Tetragonal CuSc2PTe2 from first principles

CuSc2PTe2 was derived from CuIn2PTe2 (I-4m2; itself a constructed crystal) by replacing In by Sc.

HSE06: hybrid DFT (our DFT code), gave the structure
r2SCAN: meta-GGA DFT (our DFT code), relaxed for itself
HISS+SOC: hybrid DFT (our DFT code), relaxed for itself
PET-OMAD-S: machine-learned potential, relaxed for itself

Computing times, on virtual CPUs of a shared AMD EPYC server
Method | k-points | One run
HSE06 (our DFT code) | 6×6×6 | 68 s on 4 CPUs
r2SCAN (our DFT code) | 6×6×6 | 44 s on 1 CPU
revTPSS (VASP) | 6×6×6 | not given
HISS+SOC (our DFT code) | 4×4×4 | 3.8 min on 6 CPUs
PET-OMAD-S | n/a | under 1 s on 1 CPU
One run is the wall time to compute the 6-atom cell from scratch, at fixed geometry with those k-points, plus any analysis of its bands, orbitals and charges, which differs between methods. Semilocal runs correct the energies, forces and stresses of HISS+SOC (our DFT code) for a coarse k-mesh, and a single run's time leaves them out.

The formation energy's elemental references include orthorhombic P. HISS is a doubly range-separated hybrid on PBE, with exact exchange only at middle range.

{"space_group": "I-4m2 (No. 119)", "abc_angstrom": [4.385, 4.385, 18.072], "angles": [90, 90, 90], "sites": [["P", "2c", 0, 0.5, 0.25], ["Cu", "2a", 0, 0, 0], ["Sc", "4e", 0, 0, 0.3249], ["Te", "4f", 0.5, 0, 0.0797]]}

Sc has 2 P at 2.58 and 2 Te at 2.79 Å; Cu has 4 Te at 2.62 Å.

Property | Method and value
Band gap (eV) | HSE06 gives 0.90, r2SCAN gives 0.30, HISS+SOC gives 1.00
Formation energy (eV/atom) | HSE06 gives −0.935, r2SCAN gives −0.896, PET-OMAD-S gives −0.682
Volume per atom (Å³) | HSE06 gives 28.95, r2SCAN gives 28.71, HISS+SOC gives 28.92, PET-OMAD-S gives 27.91
Bulk modulus (GPa) | PET-OMAD-S gives 57
Harmonic-mean electron mass (m_e) | r2SCAN gives 1.421, HISS+SOC gives 1.124
Harmonic-mean hole mass (m_e) | r2SCAN gives 0.78, HISS+SOC gives 0.71
Shear modulus (GPa) | PET-OMAD-S gives 8
Debye temperature from elasticity (K) | PET-OMAD-S gives 153

In HSE06 the gap is indirect.

At 0 K, HSE06 finds no imaginary vibration at the zone centre.